Relaxed structures from a DFT study of AlEt3 adsorbed on bare Cu2O(111)

They can include metastable forms and reference structures, such as a clean host or a free molecule. Learned potentials proposed many of the starting structures, and made any amorphous part.

A slab (1 Al, 6 C, 64 Cu, 15 H and 32 O atoms), relaxed in r2SCAN+rVV10 with the first 48 atoms held:
118
Lattice="11.9648 0 0 -5.9824 10.3618 0 0 0 30" pbc="T T F"
O 3.5 1.739 5
O 9.482 1.739 5
O 0.509 6.92 5
O 6.491 6.92 5
Cu -1.04 2.603 5.627
Cu 4.942 2.603 5.627
Cu -4.031 7.784 5.627
Cu 1.951 7.784 5.627
Cu 3.378 0.077 5.687
Cu 9.361 0.077 5.687
Cu 2.124 2.662 5.716
Cu 8.107 2.662 5.716
Cu 0.387 5.258 5.687
Cu 6.369 5.258 5.687
Cu -0.867 7.843 5.716
Cu 5.116 7.843 5.716
O 0.505 3.472 6.111
O 6.487 3.472 6.111
O -2.486 8.653 6.111
O 3.496 8.653 6.111
Cu -2.011 4.684 6.224
Cu 3.971 4.684 6.224
Cu -5.002 9.865 6.224
Cu 0.98 9.865 6.224
O -0.15 0.395 7.472
O 5.833 0.395 7.472
O -3.141 5.576 7.472
O 2.841 5.576 7.472
Cu 0.05 3.676 7.914
Cu 6.032 3.676 7.914
Cu -2.941 8.857 7.914
Cu 3.041 8.857 7.914
Cu 1.334 1.229 8.211
Cu 4.325 1.218 8.158
Cu 7.316 1.229 8.211
Cu 10.307 1.218 8.158
Cu -1.658 6.41 8.211
Cu 1.334 6.399 8.158
Cu 4.325 6.41 8.211
Cu 7.316 6.399 8.158
Cu 2.772 3.872 8.253
Cu 8.754 3.872 8.253
Cu -0.219 9.053 8.253
Cu 5.763 9.053 8.253
O 2.842 2.11 8.836
O 8.824 2.11 8.836
O -0.149 7.291 8.836
O 5.833 7.291 8.836
O 5.725 3.818 9.749
O -0.144 4.015 9.734
O -3.332 8.914 9.736
O 2.825 8.952 9.769
Cu 1.28 9.825 10.315
Cu -4.748 9.949 10.343
Cu 5.706 2.062 10.356
Cu -0.148 2.284 10.402
Cu -1.687 4.767 10.449
Cu -1.818 9.766 10.396
Cu 4.284 9.932 10.376
Cu 7.233 4.63 10.482
Cu 1.384 4.8 10.46
Cu -3.275 7.21 10.471
Cu 4.274 4.672 10.554
Cu 2.846 7.263 10.558
Cu -0.158 7.506 10.641
Cu 2.9 1.915 10.651
Cu 8.93 2.105 10.662
Cu 5.748 7.087 10.656
O 5.697 0.291 10.917
O -0.236 0.543 10.991
O 8.729 5.492 11.187
O 2.837 5.569 11.341
Cu 6.63 0.55 12.545
O 2.888 1.763 12.483
O 9.121 2.125 12.497
Cu 1.479 2.953 12.542
O 5.658 6.887 12.49
O -0.148 7.684 12.47
Cu -0.08 5.833 12.554
Cu 5.954 9.9 12.58
Cu -1.366 3.182 12.678
Cu 5.822 5.088 12.837
Cu -1.878 8.205 12.804
Cu 4.513 2.565 12.855
Cu 7.469 2.791 12.937
Cu 4.314 8.069 12.929
Cu 1.456 8.497 12.888
Cu -3.417 10.357 12.887
Cu 9.052 0.352 12.989
Cu -2.683 5.566 12.973
Cu 7.136 7.843 12.989
O 0.146 4.087 13.195
Cu 2.524 5.576 13.203
O 5.927 3.438 13.556
O -3.407 8.71 13.632
O 2.996 9.053 13.662
H 0.09 1.442 14.456
H -2.301 6.37 14.511
H -2.405 4.514 14.681
Al 0.767 4.503 14.867
H 4.732 5.504 15.054
H 2.655 6.901 15.062
C -2.161 5.475 15.184
C 2.575 5.807 15.156
H 2.251 2.414 15.318
C 0.224 1.699 15.52
C 1.293 2.788 15.701
H 3.873 4.122 15.698
C 3.888 5.212 15.684
C -0.733 5.507 15.752
H -0.76 2.015 15.885
H -2.954 5.619 15.922
H -0.46 6.555 15.922
H 0.473 0.764 16.032
H 1.841 5.759 15.987
H 4.102 5.564 16.697
H 1.462 2.949 16.775
H -0.777 5.066 16.758

A slab (1 Al, 6 C, 64 Cu, 15 H and 32 O atoms), relaxed in r2SCAN+rVV10 with the first 48 atoms held:
118
Lattice="11.9648 0 0 -5.9824 10.3618 0 0 0 30" pbc="T T F"
O 3.5 1.739 5
O 9.482 1.739 5
O 0.509 6.92 5
O 6.491 6.92 5
Cu -1.04 2.603 5.627
Cu 4.942 2.603 5.627
Cu -4.031 7.784 5.627
Cu 1.951 7.784 5.627
Cu 3.378 0.077 5.687
Cu 9.361 0.077 5.687
Cu 2.124 2.662 5.716
Cu 8.107 2.662 5.716
Cu 0.387 5.258 5.687
Cu 6.369 5.258 5.687
Cu -0.867 7.843 5.716
Cu 5.116 7.843 5.716
O 0.505 3.472 6.111
O 6.487 3.472 6.111
O -2.486 8.653 6.111
O 3.496 8.653 6.111
Cu -2.011 4.684 6.224
Cu 3.971 4.684 6.224
Cu -5.002 9.865 6.224
Cu 0.98 9.865 6.224
O -0.15 0.395 7.472
O 5.833 0.395 7.472
O -3.141 5.576 7.472
O 2.841 5.576 7.472
Cu 0.05 3.676 7.914
Cu 6.032 3.676 7.914
Cu -2.941 8.857 7.914
Cu 3.041 8.857 7.914
Cu 1.334 1.229 8.211
Cu 4.325 1.218 8.158
Cu 7.316 1.229 8.211
Cu 10.307 1.218 8.158
Cu -1.658 6.41 8.211
Cu 1.334 6.399 8.158
Cu 4.325 6.41 8.211
Cu 7.316 6.399 8.158
Cu 2.772 3.872 8.253
Cu 8.754 3.872 8.253
Cu -0.219 9.053 8.253
Cu 5.763 9.053 8.253
O 2.842 2.11 8.836
O 8.824 2.11 8.836
O -0.149 7.291 8.836
O 5.833 7.291 8.836
O 5.709 3.964 9.728
O -3.322 9.008 9.742
O 2.744 9.039 9.747
O -0.161 3.668 9.762
Cu 7.305 4.707 10.322
Cu -1.788 9.917 10.283
Cu 5.711 2.241 10.415
Cu -1.636 4.565 10.426
Cu 4.212 4.788 10.445
Cu -3.194 7.266 10.369
Cu 1.253 9.959 10.366
Cu -0.218 1.958 10.494
Cu 1.279 4.619 10.462
Cu 2.707 7.328 10.479
Cu -4.792 9.835 10.543
Cu 2.933 1.953 10.642
Cu 8.59 2.107 10.649
Cu 4.209 9.875 10.552
Cu -0.29 7.134 10.655
Cu 5.63 7.397 10.656
O 5.697 0.471 10.932
O -3.105 5.515 10.985
O 2.701 5.597 11.166
O 11.688 0.305 11.346
O 3.006 1.822 12.465
O 8.396 2.196 12.474
Cu 1.38 2.739 12.518
O -0.439 6.951 12.486
O 5.418 7.544 12.487
Cu -0.598 9.877 12.534
Cu 7.865 5.799 12.563
Cu 10.119 2.824 12.651
Cu -0.257 5.154 12.738
Cu 8.287 0.383 12.826
Cu 4.327 3.051 12.809
Cu 3.787 8.315 12.829
Cu 2.909 0.031 12.892
Cu 6.989 3.328 12.863
Cu 0.966 8.054 12.916
Cu 7.108 8.127 12.934
Cu 2.563 5.115 12.97
Cu 5.496 5.783 12.978
Cu -1.945 7.883 12.99
Cu -0.186 0.623 13.207
O -0.204 3.41 13.308
O 2.302 9.075 13.515
O 5.543 4.116 13.617
O -3.347 8.779 13.664
H 1.619 5.121 14.421
H 9.262 4.373 14.74
H 3.378 4.744 14.916
H 2.633 2.49 15.016
Al 0.031 2.666 14.968
H -5.394 9.982 14.978
H 4.099 9.576 15.139
C -0.096 0.465 15.174
H 8.704 2.786 15.247
C 2.313 4.622 15.179
C 1.907 3.171 15.476
C 9.209 3.691 15.602
C 4.575 10.315 15.785
H 9.83 0.754 15.926
H 0.501 0.958 15.968
H 2.15 5.301 16.02
C -1.361 3.394 16.164
H 8.544 4.164 16.331
H -0.929 4.336 16.537
H 2.018 3.01 16.556
H 4.747 9.845 16.758
H -1.455 2.766 17.06

A slab (1 Al, 6 C, 64 Cu, 15 H and 32 O atoms), relaxed in r2SCAN+rVV10 with the first 48 atoms held:
118
Lattice="11.9648 0 0 -5.9824 10.3618 0 0 0 30" pbc="T T F"
O 3.5 1.739 5
O 9.482 1.739 5
O 0.509 6.92 5
O 6.491 6.92 5
Cu -1.04 2.603 5.627
Cu 4.942 2.603 5.627
Cu -4.031 7.784 5.627
Cu 1.951 7.784 5.627
Cu 3.378 0.077 5.687
Cu 9.361 0.077 5.687
Cu 2.124 2.662 5.716
Cu 8.107 2.662 5.716
Cu 0.387 5.258 5.687
Cu 6.369 5.258 5.687
Cu -0.867 7.843 5.716
Cu 5.116 7.843 5.716
O 0.505 3.472 6.111
O 6.487 3.472 6.111
O -2.486 8.653 6.111
O 3.496 8.653 6.111
Cu -2.011 4.684 6.224
Cu 3.971 4.684 6.224
Cu -5.002 9.865 6.224
Cu 0.98 9.865 6.224
O -0.15 0.395 7.472
O 5.833 0.395 7.472
O -3.141 5.576 7.472
O 2.841 5.576 7.472
Cu 0.05 3.676 7.914
Cu 6.032 3.676 7.914
Cu -2.941 8.857 7.914
Cu 3.041 8.857 7.914
Cu 1.334 1.229 8.211
Cu 4.325 1.218 8.158
Cu 7.316 1.229 8.211
Cu 10.307 1.218 8.158
Cu -1.658 6.41 8.211
Cu 1.334 6.399 8.158
Cu 4.325 6.41 8.211
Cu 7.316 6.399 8.158
Cu 2.772 3.872 8.253
Cu 8.754 3.872 8.253
Cu -0.219 9.053 8.253
Cu 5.763 9.053 8.253
O 2.842 2.11 8.836
O 8.824 2.11 8.836
O -0.149 7.291 8.836
O 5.833 7.291 8.836
O -0.351 3.835 9.733
O -3.385 9.112 9.715
O 5.811 3.784 9.759
O 2.838 9.056 9.754
Cu 1.203 4.698 10.285
Cu 2.826 7.296 10.345
Cu -1.818 9.898 10.336
Cu 5.827 2.03 10.36
Cu 4.309 4.657 10.407
Cu -3.338 7.393 10.435
Cu 1.318 9.862 10.441
Cu -4.854 10.008 10.447
Cu -1.806 4.747 10.45
Cu 7.249 4.712 10.489
Cu -0.349 2.173 10.585
Cu 2.606 2.377 10.628
Cu 5.638 7.131 10.641
Cu 4.267 9.945 10.557
Cu 8.74 2.085 10.665
Cu -0.289 7.45 10.653
O 2.759 5.524 10.902
O 5.726 0.283 11.006
O -3.262 5.673 11.154
O 11.683 0.474 11.355
O 2.353 2.638 12.441
O 8.641 2.07 12.499
Cu 1.846 6.015 12.484
O 5.553 7.083 12.473
O -0.515 7.712 12.468
Cu 7.024 8.229 12.488
Cu 4.994 0.967 12.607
Cu 2.452 0.807 12.653
Cu -2.092 8.6 12.7
Cu 8.676 0.26 12.824
Cu 10.044 3.23 12.807
Cu 5.609 5.281 12.807
Cu 3.985 7.99 12.825
Cu 7 2.811 12.877
Cu 0.847 3.603 12.888
Cu 1.15 8.311 12.94
Cu 4.03 3.138 12.962
Cu -0.56 5.945 12.965
Cu -3.338 6.168 12.954
Cu 11.703 0.135 13.213
O -3.655 9.401 13.232
O 5.603 3.666 13.622
O -0.672 4.277 13.594
O 2.679 8.979 13.575
H 7.491 6.016 14.391
H 4.504 0.373 14.577
H -2.812 6.839 14.639
Al -4.427 9.603 14.881
H 10.534 2.029 14.989
H 4.511 9.878 15.047
C 8.172 6.554 15.104
C 11.446 0.054 15.16
H 2.477 1.605 15.46
C 4.195 0.319 15.648
C -0.757 1.486 15.657
H 0.166 2.066 15.709
C 7.436 7.766 15.692
C 2.693 0.583 15.8
H 8.438 5.78 15.828
H 6.385 7.484 15.825
H -1.496 9.681 15.986
H 5.898 9.846 16.006
H 4.822 1.048 16.168
H 10.75 1.488 16.651
H -4.148 7.914 16.712
H 2.444 0.588 16.871

A slab (1 Al, 6 C, 64 Cu, 15 H and 32 O atoms), relaxed in r2SCAN+rVV10 with the first 48 atoms held:
118
Lattice="11.9648 0 0 -5.9824 10.3618 0 0 0 30" pbc="T T F"
O 3.5 1.739 5
O 9.482 1.739 5
O 0.509 6.92 5
O 6.491 6.92 5
Cu -1.04 2.603 5.627
Cu 4.942 2.603 5.627
Cu -4.031 7.784 5.627
Cu 1.951 7.784 5.627
Cu 3.378 0.077 5.687
Cu 9.361 0.077 5.687
Cu 2.124 2.662 5.716
Cu 8.107 2.662 5.716
Cu 0.387 5.258 5.687
Cu 6.369 5.258 5.687
Cu -0.867 7.843 5.716
Cu 5.116 7.843 5.716
O 0.505 3.472 6.111
O 6.487 3.472 6.111
O -2.486 8.653 6.111
O 3.496 8.653 6.111
Cu -2.011 4.684 6.224
Cu 3.971 4.684 6.224
Cu -5.002 9.865 6.224
Cu 0.98 9.865 6.224
O -0.15 0.395 7.472
O 5.833 0.395 7.472
O -3.141 5.576 7.472
O 2.841 5.576 7.472
Cu 0.05 3.676 7.914
Cu 6.032 3.676 7.914
Cu -2.941 8.857 7.914
Cu 3.041 8.857 7.914
Cu 1.334 1.229 8.211
Cu 4.325 1.218 8.158
Cu 7.316 1.229 8.211
Cu 10.307 1.218 8.158
Cu -1.658 6.41 8.211
Cu 1.334 6.399 8.158
Cu 4.325 6.41 8.211
Cu 7.316 6.399 8.158
Cu 2.772 3.872 8.253
Cu 8.754 3.872 8.253
Cu -0.219 9.053 8.253
Cu 5.763 9.053 8.253
O 2.842 2.11 8.836
O 8.824 2.11 8.836
O -0.149 7.291 8.836
O 5.833 7.291 8.836
O 5.744 3.973 9.725
O -0.243 3.75 9.752
O 2.737 8.942 9.752
O -3.231 8.981 9.752
Cu 1.267 9.914 10.33
Cu -0.246 2.022 10.437
Cu 5.764 2.252 10.409
Cu -1.728 4.642 10.422
Cu 7.262 4.758 10.445
Cu -1.738 9.917 10.35
Cu 1.252 4.607 10.473
Cu 4.243 4.751 10.492
Cu 2.74 7.242 10.502
Cu -3.195 7.274 10.49
Cu -4.729 9.83 10.453
Cu 4.225 9.786 10.482
Cu 8.689 1.926 10.645
Cu 2.93 2.067 10.655
Cu -0.219 7.132 10.654
Cu 5.779 7.333 10.663
O 5.749 0.486 10.926
O 11.704 0.307 11.148
O -3.177 5.54 11.158
O 2.708 5.521 11.203
O 8.555 1.779 12.469
O 2.985 2.028 12.485
O -0.293 6.924 12.48
O 5.758 7.435 12.496
Cu -0.12 9.882 12.545
Cu 1.263 2.744 12.57
Cu -0.333 5.077 12.609
Cu 3.012 0.214 12.818
Cu 10.136 2.645 12.798
Cu 7.195 2.971 12.812
Cu 4.46 3.091 12.793
Cu 5.823 5.636 12.847
Cu -4.6 8.259 12.837
Cu -1.707 8.029 12.876
Cu 4.101 8.123 12.883
Cu 2.452 10.356 12.92
Cu 0.196 0.335 12.962
Cu 8.917 5.017 12.959
Cu 2.491 5.195 13.03
Cu 1.189 7.887 12.991
O -0.276 3.395 13.438
O 5.868 3.97 13.502
O -3.092 8.935 13.562
O 2.606 8.732 13.685
H 2.404 4.008 14.439
H 1.054 0.513 14.517
H 1.417 5.605 14.484
H -2.294 6.009 14.47
H 11.149 0.556 14.625
H 8.823 4.357 14.652
C 1.79 4.716 15.063
C 0.147 0.572 15.187
Al 0.046 3.647 15.233
C -2.638 5.221 15.177
H 8.515 5.687 15.742
H 6.161 9.987 15.733
C -1.467 4.709 16.022
H 3.51 5.747 15.979
C 0.259 1.83 16.056
C 2.614 5.189 16.26
H -1.036 5.581 16.532
H 1.218 1.78 16.588
H -0.503 1.747 16.841
H -1.889 4.094 16.827
H 2.933 4.336 16.861
H 2.012 5.837 16.902

A slab (1 Al, 6 C, 64 Cu, 15 H and 32 O atoms), relaxed in r2SCAN+rVV10 with the first 48 atoms held:
118
Lattice="11.9648 0 0 -5.9824 10.3618 0 0 0 30" pbc="T T F"
O 3.5 1.739 5
O 9.482 1.739 5
O 0.509 6.92 5
O 6.491 6.92 5
Cu -1.04 2.603 5.627
Cu 4.942 2.603 5.627
Cu -4.031 7.784 5.627
Cu 1.951 7.784 5.627
Cu 3.378 0.077 5.687
Cu 9.361 0.077 5.687
Cu 2.124 2.662 5.716
Cu 8.107 2.662 5.716
Cu 0.387 5.258 5.687
Cu 6.369 5.258 5.687
Cu -0.867 7.843 5.716
Cu 5.116 7.843 5.716
O 0.505 3.472 6.111
O 6.487 3.472 6.111
O -2.486 8.653 6.111
O 3.496 8.653 6.111
Cu -2.011 4.684 6.224
Cu 3.971 4.684 6.224
Cu -5.002 9.865 6.224
Cu 0.98 9.865 6.224
O -0.15 0.395 7.472
O 5.833 0.395 7.472
O -3.141 5.576 7.472
O 2.841 5.576 7.472
Cu 0.05 3.676 7.914
Cu 6.032 3.676 7.914
Cu -2.941 8.857 7.914
Cu 3.041 8.857 7.914
Cu 1.334 1.229 8.211
Cu 4.325 1.218 8.158
Cu 7.316 1.229 8.211
Cu 10.307 1.218 8.158
Cu -1.658 6.41 8.211
Cu 1.334 6.399 8.158
Cu 4.325 6.41 8.211
Cu 7.316 6.399 8.158
Cu 2.772 3.872 8.253
Cu 8.754 3.872 8.253
Cu -0.219 9.053 8.253
Cu 5.763 9.053 8.253
O 2.842 2.11 8.836
O 8.824 2.11 8.836
O -0.149 7.291 8.836
O 5.833 7.291 8.836
O -0.244 3.757 9.737
O 5.715 3.781 9.738
O -3.262 8.964 9.743
O 2.773 9.131 9.719
Cu 1.233 4.766 10.254
Cu 4.251 4.762 10.32
Cu 5.696 2.06 10.435
Cu 7.222 4.626 10.431
Cu -3.221 7.226 10.42
Cu 2.77 7.42 10.429
Cu -4.724 9.88 10.437
Cu -1.76 9.853 10.376
Cu 1.272 9.92 10.447
Cu -0.179 2.059 10.49
Cu -1.708 4.614 10.495
Cu 4.264 9.913 10.502
Cu 2.723 2.081 10.729
Cu 8.773 2.154 10.672
Cu -0.156 7.105 10.663
Cu 5.672 7.166 10.659
O 2.739 5.662 10.942
O 5.709 0.325 11.107
O 8.736 5.493 11.098
O 11.753 0.349 11.227
Cu 2.63 4.305 12.244
Cu 2.823 0.384 12.397
O 8.714 2.265 12.515
O -0.145 6.962 12.506
O 5.633 7.087 12.503
Cu 7.275 8.006 12.508
Cu 8.644 0.433 12.747
Cu 4.063 2.474 12.658
Cu 5.507 5.235 12.734
Cu -1.678 7.974 12.674
Cu 1.287 8.118 12.734
Cu 4.144 8.173 12.718
Cu 1.465 2.355 12.753
Cu -1.541 2.928 12.765
Cu 7.038 2.987 12.779
Cu 0.061 5.121 12.771
Cu 5.453 0.187 12.949
Cu 8.261 5.586 12.896
Cu 0.25 0.027 12.992
O -3.17 8.94 13.195
O 2.697 9.088 13.313
O 0.085 3.417 13.395
O 5.417 3.531 13.365
H 4.95 1.045 14.447
H 7.374 5.858 14.43
H -2.718 5.907 14.523
H -0.45 9.638 14.661
O -5.175 9.932 14.739
H 10.369 0.854 14.794
Al -3.558 9.095 14.948
C 8.285 5.98 15.085
C 5.105 0.183 15.155
C 10.964 0.864 15.716
H -0.377 1.76 15.71
H 8.257 5.091 15.72
H 5.19 9.081 15.741
H 5.909 0.546 15.802
C -3.775 7.312 15.841
C 5.821 9.976 15.803
C -2.209 10.25 15.86
H 3.323 0.849 16.138
H 7.24 7.31 16.39
H 10.268 0.913 16.556
H -3.003 7.286 16.622
H -1.972 9.757 16.811
H -5.6 9.944 16.756

A slab (64 Cu and 32 O atoms), relaxed in r2SCAN+rVV10 with the first 48 atoms held:
96
Lattice="11.9648 0 0 -5.9824 10.3618 0 0 0 26" pbc="T T F"
O 3.5 1.739 5
O 9.482 1.739 5
O 0.509 6.92 5
O 6.491 6.92 5
Cu -1.04 2.603 5.627
Cu 4.942 2.603 5.627
Cu -4.031 7.784 5.627
Cu 1.951 7.784 5.627
Cu 3.378 0.077 5.687
Cu 9.361 0.077 5.687
Cu 2.124 2.662 5.716
Cu 8.107 2.662 5.716
Cu 0.387 5.258 5.687
Cu 6.369 5.258 5.687
Cu -0.867 7.843 5.716
Cu 5.116 7.843 5.716
O 0.505 3.472 6.111
O 6.487 3.472 6.111
O -2.486 8.653 6.111
O 3.496 8.653 6.111
Cu -2.011 4.684 6.224
Cu 3.971 4.684 6.224
Cu -5.002 9.865 6.224
Cu 0.98 9.865 6.224
O -0.15 0.395 7.472
O 5.833 0.395 7.472
O -3.141 5.576 7.472
O 2.841 5.576 7.472
Cu 0.05 3.676 7.914
Cu 6.032 3.676 7.914
Cu -2.941 8.857 7.914
Cu 3.041 8.857 7.914
Cu 1.334 1.229 8.211
Cu 4.325 1.218 8.158
Cu 7.316 1.229 8.211
Cu 10.307 1.218 8.158
Cu -1.658 6.41 8.211
Cu 1.334 6.399 8.158
Cu 4.325 6.41 8.211
Cu 7.316 6.399 8.158
Cu 2.772 3.872 8.253
Cu 8.754 3.872 8.253
Cu -0.219 9.053 8.253
Cu 5.763 9.053 8.253
O 2.842 2.11 8.836
O 8.824 2.11 8.836
O -0.149 7.291 8.836
O 5.833 7.291 8.836
O 5.801 3.84 9.749
O -0.157 3.897 9.739
O -3.204 9.069 9.738
O 2.799 9.077 9.73
Cu 2.784 7.291 10.246
Cu -1.722 4.703 10.316
Cu -3.201 7.318 10.341
Cu 1.236 9.906 10.279
Cu -4.74 9.954 10.292
Cu 5.77 2.113 10.439
Cu 1.344 4.75 10.436
Cu 4.307 4.699 10.429
Cu 7.297 4.721 10.427
Cu -1.683 9.884 10.434
Cu 4.3 9.947 10.394
Cu -0.132 2.188 10.455
Cu 2.91 2.105 10.67
Cu 8.965 2.274 10.673
Cu 6.036 7.34 10.68
Cu 0.113 7.451 10.675
O 5.778 0.386 11.13
O -0.212 0.46 11.107
O -3.174 5.611 11.063
O 2.842 5.615 11.093
Cu -1.851 6.255 12.273
Cu 3.858 6.627 12.338
Cu 7.142 0.74 12.41
O 0.694 7.774 12.446
O 3.005 2.095 12.515
O 9.241 2.558 12.497
O 6.459 7.46 12.506
Cu 0.838 0.141 12.666
Cu 4.565 3.047 12.766
Cu 1.523 3.148 12.801
Cu 7.538 3.191 12.802
Cu -1.215 3.573 12.824
Cu 6.128 5.668 12.802
Cu 0.458 5.993 12.882
Cu 2.253 8.674 12.909
Cu 3.207 0.35 13.017
Cu 9.442 0.802 12.996
Cu -3.95 8.324 12.992
Cu -0.961 8.406 12.958
Cu 5.068 8.545 13.028
O 6.002 3.957 13.345
O 0.301 4.304 13.457
O -2.461 9.072 13.686
O 3.685 9.507 13.654

A slab (64 Cu and 32 O atoms), relaxed in r2SCAN+rVV10 with the first 48 atoms held:
96
Lattice="11.9648 0 0 -5.9824 10.3618 0 0 0 26" pbc="T T F"
O 3.5 1.739 5
O 9.482 1.739 5
O 0.509 6.92 5
O 6.491 6.92 5
Cu -1.04 2.603 5.627
Cu 4.942 2.603 5.627
Cu -4.031 7.784 5.627
Cu 1.951 7.784 5.627
Cu 3.378 0.077 5.687
Cu 9.361 0.077 5.687
Cu 2.124 2.662 5.716
Cu 8.107 2.662 5.716
Cu 0.387 5.258 5.687
Cu 6.369 5.258 5.687
Cu -0.867 7.843 5.716
Cu 5.116 7.843 5.716
O 0.505 3.472 6.111
O 6.487 3.472 6.111
O -2.486 8.653 6.111
O 3.496 8.653 6.111
Cu -2.011 4.684 6.224
Cu 3.971 4.684 6.224
Cu -5.002 9.865 6.224
Cu 0.98 9.865 6.224
O -0.15 0.395 7.472
O 5.833 0.395 7.472
O -3.141 5.576 7.472
O 2.841 5.576 7.472
Cu 0.05 3.676 7.914
Cu 6.032 3.676 7.914
Cu -2.941 8.857 7.914
Cu 3.041 8.857 7.914
Cu 1.334 1.229 8.211
Cu 4.325 1.218 8.158
Cu 7.316 1.229 8.211
Cu 10.307 1.218 8.158
Cu -1.658 6.41 8.211
Cu 1.334 6.399 8.158
Cu 4.325 6.41 8.211
Cu 7.316 6.399 8.158
Cu 2.772 3.872 8.253
Cu 8.754 3.872 8.253
Cu -0.219 9.053 8.253
Cu 5.763 9.053 8.253
O 2.842 2.11 8.836
O 8.824 2.11 8.836
O -0.149 7.291 8.836
O 5.833 7.291 8.836
O -0.259 3.756 9.738
O 5.719 3.752 9.737
O -3.228 8.939 9.74
O 2.752 8.941 9.739
Cu 1.258 4.697 10.276
Cu 7.236 4.694 10.274
Cu -4.724 9.893 10.293
Cu 1.255 9.896 10.288
Cu -0.243 2.029 10.425
Cu 5.737 2.025 10.427
Cu -1.741 4.643 10.392
Cu 4.238 4.639 10.397
Cu -3.204 7.211 10.427
Cu 2.775 7.213 10.427
Cu -1.726 9.806 10.393
Cu 4.255 9.81 10.384
Cu 2.72 1.818 10.662
Cu 8.708 1.81 10.662
Cu -0.148 7 10.666
Cu 5.84 6.999 10.666
O 5.729 0.305 11.107
O 11.711 0.307 11.1
O 2.758 5.49 11.099
O 8.738 5.485 11.094
Cu 8.431 4.083 12.346
Cu 2.433 4.104 12.365
Cu 0.098 9.278 12.366
Cu 6.055 9.278 12.363
O 2.619 1.32 12.463
O 8.612 1.295 12.461
O -0.105 6.49 12.466
O 5.891 6.486 12.465
Cu 1.098 2.225 12.946
Cu 7.093 2.207 12.939
Cu 4.118 2.31 12.883
Cu 10.1 2.295 12.891
Cu -0.131 4.69 12.875
Cu 5.868 4.684 12.868
Cu 1.421 7.39 12.948
Cu 7.406 7.406 12.943
Cu -1.595 7.494 12.879
Cu 4.394 7.475 12.888
Cu -3.342 9.881 12.87
Cu 2.655 9.857 12.874
O -0.374 3.044 13.567
O 5.623 3.036 13.553
O -3.089 8.235 13.558
O 2.897 8.209 13.562
